Relaxed structures from a DFT study of an O vacancy near the interface of amorphous HfO2 on monolayer WSe2

They can include metastable forms and reference structures, such as a clean host or a free molecule. Learned potentials proposed many of the starting structures, and made any amorphous part.

A periodic cell (H16Hf100O207Se64W32), relaxed in HSE06+D3(BJ):
419
Lattice="13.1978 11.4296 0 -13.1978 11.4296 0 0 0 20.1295" pbc="T T T"
Se -4.55 6.41 1.541
Se -4.527 12.109 1.547
Se 8.664 12.109 1.548
Se -6.21 14.961 1.536
Se -4.546 17.849 1.536
Se -2.867 3.526 1.553
Se 0.399 3.531 1.581
Se 3.662 3.514 1.604
Se -1.234 6.393 1.569
Se 2.035 6.407 1.606
Se 5.302 6.402 1.565
Se -9.546 9.284 1.616
Se -6.196 9.273 1.567
Se -2.879 9.262 1.576
Se 0.402 9.258 1.601
Se 3.659 9.299 1.622
Se 7.025 9.28 1.567
Se 10.312 9.263 1.555
Se -11.17 12.099 1.616
Se -7.876 12.133 1.6
Se -1.229 12.112 1.598
Se 2.029 12.098 1.634
Se 5.324 12.129 1.619
Se 11.964 12.11 1.581
Se 3.663 14.934 1.626
Se -2.864 14.951 1.554
Se 0.4 14.954 1.594
Se 6.978 14.955 1.555
Se -1.233 17.814 1.572
Se 2.034 17.823 1.609
Se 5.29 17.812 1.58
Se 0.401 20.682 1.591
W -1.252 2.582 3.235
W -6.202 5.445 3.183
W -2.896 5.439 3.194
W 0.383 5.437 3.236
W 3.672 5.43 3.231
W -7.866 8.32 3.198
W -4.545 8.311 3.201
W -1.25 8.291 3.235
W 5.344 8.33 3.201
W 8.66 8.317 3.203
W -6.185 11.18 3.209
W -2.896 11.164 3.229
W 7.019 11.174 3.221
W 10.305 11.161 3.22
W -7.851 14.041 3.231
W -4.539 14.02 3.186
W -1.254 14.013 3.248
W 8.662 14.019 3.192
W -6.201 16.876 3.171
W -2.899 16.867 3.191
W 0.383 16.863 3.242
W 3.665 16.856 3.249
W -1.255 19.724 3.227
W 2.027 2.573 3.26
W 2.042 8.307 3.265
W -12.81 11.148 3.262
W 0.389 11.148 3.281
W -9.513 11.167 3.268
W 3.687 11.168 3.288
W 2.023 13.999 3.278
W 5.347 14.036 3.254
W 2.036 19.731 3.258
Se -4.554 6.394 4.831
Se 5.353 6.407 4.812
Se -6.202 9.263 4.848
Se -6.165 14.992 4.832
Se 7.042 14.991 4.843
Se -4.555 17.822 4.824
Se 5.349 17.836 4.822
Se -2.912 3.549 4.863
Se 0.376 3.544 4.9
Se 3.68 3.535 4.89
Se -1.273 6.384 4.884
Se 2.025 6.384 4.886
Se -9.49 9.247 4.892
Se 0.382 9.233 4.919
Se 3.715 9.242 4.911
Se -2.909 9.252 4.878
Se 7.008 9.259 4.86
Se 10.297 9.255 4.877
Se -11.165 12.101 4.924
Se -7.817 12.14 4.89
Se -4.545 12.133 4.865
Se -1.271 12.114 4.911
Se 2.032 12.101 4.944
Se 5.388 12.135 4.91
Se 8.665 12.13 4.868
Se 11.932 12.113 4.897
Se -2.922 14.983 4.864
Se 0.371 14.976 4.914
Se 3.676 14.962 4.909
Se -1.278 17.818 4.88
Se 2.015 17.82 4.893
Se 0.38 20.666 4.908
H 5.852 6.571 7.045
H -7.322 6.659 7.036
H 2.863 5.704 7.124
H 2.803 16.921 7.233
H -4.673 7.067 7.342
O -7.753 14.873 7.295
O 5.472 14.863 7.266
H -4.756 18.423 7.317
H 0.39 11.753 7.545
H -12.868 11.681 7.566
O 3.55 17.405 7.596
O 3.524 6.04 7.735
O 0.155 10.826 7.705
O 0.076 22.195 7.734
O 0.951 2.104 7.761
O 0.945 13.466 7.786
O -2.249 13.956 7.8
O -2.207 2.488 7.854
O -7.08 6.334 7.911
O 6.155 6.255 7.905
O -9.992 9.292 7.901
O -4.773 7.739 8.024
O 8.37 7.686 7.982
Hf -7.227 13.155 8.088
Hf 5.975 13.157 8.102
O 2.823 9.403 8.204
O -9.159 12.399 8.233
O 4.031 12.394 8.284
O -5.221 12.756 8.427
O -0.11 16.408 8.419
O -0.082 5.046 8.525
O 7.983 12.778 8.459
O 1.086 19.107 8.483
Hf -0.502 3.176 8.627
O 1.055 7.663 8.579
Hf -0.522 14.526 8.615
Hf 4.986 16.132 8.715
Hf 5.005 4.691 8.781
O -1.295 19.992 8.84
Hf 3.079 19.001 8.882
O -1.25 8.637 8.955
O -7.171 11.159 8.963
O 6.04 11.167 8.951
Hf -10.789 13.298 9.042
O -2.537 17.746 8.978
O -2.509 6.396 9.065
Hf 3.027 7.546 9.094
Hf 0.685 9.644 9.121
Hf 2.402 13.304 9.103
O 3.178 15.203 9.138
Hf -9.103 10.447 9.22
Hf 0.517 21.017 9.2
O 3.206 3.765 9.284
O 5.056 8.595 9.254
Hf 4.096 10.496 9.296
Hf -3.299 13.432 9.317
Hf -3.21 19.606 9.284
Hf -3.181 8.261 9.364
O -8.091 8.521 9.411
Hf 9.915 13.446 9.373
Hf -6.344 7.478 9.514
Hf 6.791 7.477 9.47
Hf -0.431 18.053 9.474
Hf -0.462 6.702 9.585
O -11.097 11.324 9.635
O -4.42 15.157 9.607
O 8.768 15.179 9.634
O -3.331 11.199 9.686
O -7.383 14.284 9.725
O 5.817 14.333 9.702
O 8.113 9.169 9.828
O 9.869 11.226 9.76
O 2.109 11.382 9.837
O -5.067 9.192 9.906
Hf -5.393 11.22 9.893
Hf 7.824 11.211 9.877
O -1.397 12.759 10.143
O 0.822 2.869 10.245
O 4.259 6.24 10.151
O 0.857 14.365 10.232
O -6.669 16.82 10.228
O 6.424 16.922 10.187
O 3.973 17.484 10.193
O -1.893 3.648 10.325
O -1.504 1.338 10.351
O -1.881 15.057 10.356
O 2.369 20.398 10.356
Hf -3.272 5.183 10.627
O 1.73 6.208 10.631
O 2.286 9.003 10.638
Hf -3.256 16.583 10.572
O 1.462 17.58 10.631
O -4.366 18.438 10.722
O -4.387 7.028 10.763
O -0.131 10.559 10.94
O -0.093 22.105 10.914
Hf -5.9 14.765 11.04
Hf 7.28 14.763 11.034
Hf 2.344 15.796 10.99
O -0.046 19.566 11.035
Hf 2.267 4.332 11.052
O -4.818 12.869 11.054
O 8.346 12.879 11.097
O -10.145 13.242 11.123
O 3.188 13.519 11.121
O -0.041 7.979 11.224
O -2.69 20.407 11.163
O -2.693 8.981 11.276
O -8.961 10.737 11.342
Hf -2.011 11.146 11.264
O -1.579 17.543 11.302
O -1.622 6.06 11.426
O 4.311 10.744 11.365
Hf 11.166 11.078 11.403
O -6.797 7.817 11.638
O 6.418 7.837 11.552
O -6.141 10.492 11.706
O 7.099 10.477 11.689
Hf -11.403 11.241 11.713
Hf -0.627 2.619 11.823
Hf -0.523 14.094 11.809
Hf 5.268 6.074 11.908
Hf 1.696 10.961 11.873
Hf 5.163 17.507 11.879
Hf 1.758 19.198 11.931
Hf 8.501 8.731 12.048
O -4.376 4.358 12.131
Hf -4.765 8.764 12.127
O -4.355 15.784 12.106
Hf 1.766 7.711 12.164
O 3.772 4.691 12.307
O -6.871 13.335 12.32
O 6.271 13.348 12.316
O 0.806 4.193 12.409
Hf -8.761 12.685 12.429
Hf 4.374 12.704 12.439
O 0.921 15.592 12.443
O 3.723 16.125 12.4
O 3.802 19.237 12.412
O 3.868 7.802 12.507
O 6.312 15.902 12.511
Hf -7.954 9.363 12.588
Hf 5.332 9.352 12.617
O -1.966 12.715 12.591
O -6.889 15.847 12.601
Hf -1.425 19.079 12.578
O 0.766 1.288 12.678
Hf -1.492 7.651 12.687
O 0.739 12.641 12.697
O 11.274 12.632 12.822
O -3.848 10.629 12.934
O 9.392 10.654 12.874
O 1.482 21.04 12.952
Hf 7.628 11.956 13.108
O 1.404 9.442 13.19
Hf -5.538 11.927 13.163
O -1.528 3.706 13.303
O 2.942 11.592 13.375
O -10.228 11.664 13.372
O -1.33 15.107 13.391
O 0.522 18.545 13.42
O -3.357 19.462 13.465
O -1.246 21.04 13.469
O 0.447 6.978 13.566
O -3.485 8.086 13.598
O -7.619 11.285 13.601
O 5.607 11.28 13.608
O 7.235 8.889 13.682
O -6.119 8.951 13.749
O -1.194 9.409 13.792
O -4.577 13.636 13.774
O 8.54 13.685 13.795
O -9.446 13.959 13.933
Hf 7.806 15.654 13.93
O 3.665 13.903 13.991
Hf -5.283 15.616 13.952
Hf -0.11 5.026 14.106
O 5.374 6.347 14.062
O -1.626 17.63 14.107
O 5.107 17.725 14.078
O -5.305 6.217 14.169
O -1.839 6.213 14.18
Hf -2.597 13.783 14.225
Hf 0.166 16.486 14.202
O -5.109 17.614 14.194
Hf -2.707 2.398 14.294
Hf 4.438 4.377 14.393
Hf -11.265 13.096 14.441
Hf 4.209 15.793 14.446
Hf 1.86 12.947 14.495
O 2.888 5.608 14.606
O -8.522 9.017 14.611
O 4.921 8.998 14.641
O 2.538 16.999 14.618
Hf 10.33 10.022 14.73
Hf 0.475 21.128 14.722
O 0.6 3.121 14.823
Hf -2.881 9.915 14.824
O 0.723 14.578 14.936
O 6.171 15.27 15.041
O -3.615 4.266 15.142
Hf -6.699 7.554 15.091
Hf 6.804 7.553 15.149
O -5.582 11.446 15.148
O 7.66 11.381 15.089
O -2.636 11.949 15.106
O -6.855 15.315 15.145
O -3.557 15.583 15.1
Hf -3.307 17.891 15.14
Hf -3.542 6.481 15.219
Hf 0.435 9.311 15.167
Hf 3.67 7.298 15.27
O 10.147 12.062 15.335
Hf 3.308 18.736 15.254
O -11.865 11.36 15.389
O 1.236 11.226 15.479
Hf 5.647 10.743 15.564
Hf -7.647 10.774 15.565
O 1.704 19.935 15.734
O 2.299 8.668 15.775
O -1.145 21.849 15.823
O -2.902 19.785 15.901
O -1.744 2.588 16.128
O -0.086 5.16 16.105
O -2.937 8.239 16.06
O -1.689 13.978 16.118
O -1.196 10.122 16.201
O -0.081 16.632 16.285
O -8.191 7.144 16.393
O 5.367 7.095 16.438
O 2.257 2.14 16.466
O 4.281 3.949 16.501
O -5.366 7.037 16.461
O 2.329 13.47 16.504
O 4.183 15.443 16.547
O -5.026 18.393 16.542
O -6.684 9.401 16.642
O 6.75 9.393 16.591
O 6.07 12.585 16.64
O 0.107 7.826 16.676
O -7.181 12.538 16.721
O -9.254 11.105 16.822
O 8.112 14.281 16.845
Hf 0.196 3.224 16.882
O -3.656 10.572 16.919
O 4.066 11.053 16.856
Hf 8.315 12.216 16.893
O -5.087 14.227 16.945
O -2.827 17.07 16.924
Hf -1.759 11.936 17.047
Hf -4.988 12.145 17.032
Hf 0.204 14.642 16.98
Hf 6.164 14.789 17.027
O 3.141 6.599 17.1
O 9.63 10.534 17.15
Hf 11.384 11.96 17.128
Hf -6.984 14.866 17.146
O 2.762 18.071 17.075
O -3.344 5.794 17.181
Hf -3.132 15.041 17.245
Hf -3.14 3.729 17.338
O -0.652 19.377 17.344
Hf -11.28 11.615 17.409
Hf 1.963 11.563 17.436
O 0.057 1.192 17.581
O 0.085 12.57 17.607
Hf 1.893 8.025 17.831
Hf -0.6 6.216 17.857
Hf -2.706 8.941 17.936
O -3.253 12.972 17.91
O 6.38 16.579 17.945
Hf 1.428 19.392 17.894
Hf -2.52 20.279 17.851
O 9.959 13.082 17.99
Hf 3.199 3.189 18.056
O -1.321 4.206 18.118
Hf 3.206 14.508 18.105
O -6.659 16.568 18.1
Hf -1.014 17.44 18.073
Hf 4.586 17.905 18.202
O 1.401 3.857 18.305
Hf -5.155 6.353 18.285
Hf 4.916 6.49 18.271
O 1.468 9.923 18.326
O -1.341 15.389 18.253
O 1.325 21.386 18.258
Hf 5.119 11.925 18.439
O 1.407 15.108 18.449
Hf -4.761 17.975 18.433
Hf 7.168 9.47 18.539
O 7.35 11.525 18.515
Hf -8.187 11.962 18.456
Hf -6.349 9.367 18.617
O 11.764 10.459 18.633
O -5.935 11.403 18.623
O 5.228 14.009 18.648
O -4.49 8.36 18.725
O -8.009 14.025 18.689
H -0.473 21.741 18.745
O -1.814 7.459 18.77
O -1.72 10.587 18.775
O 3.148 12.532 18.819
O -10.141 12.621 18.774
O 0.951 6.667 18.906
O -6.913 7.441 18.922
O 6.658 7.534 18.932
O -4.1 15.977 18.926
O -2.68 18.514 18.869
O -4.327 4.497 18.994
O 3.783 8.093 18.976
O 0.653 17.981 19.024
O 3.419 19.457 18.966
O 3.692 5.002 19.131
H -0.825 10.437 19.103
O 3.559 16.386 19.148
H 2.799 5.38 19.221
H -9.323 8.86 19.212
H 4.277 8.924 19.203
O -8.097 10.109 19.202
O 5.371 10.104 19.219
H 2.633 16.654 19.288
H -4.726 15.449 19.428
H 8.361 15.343 19.563
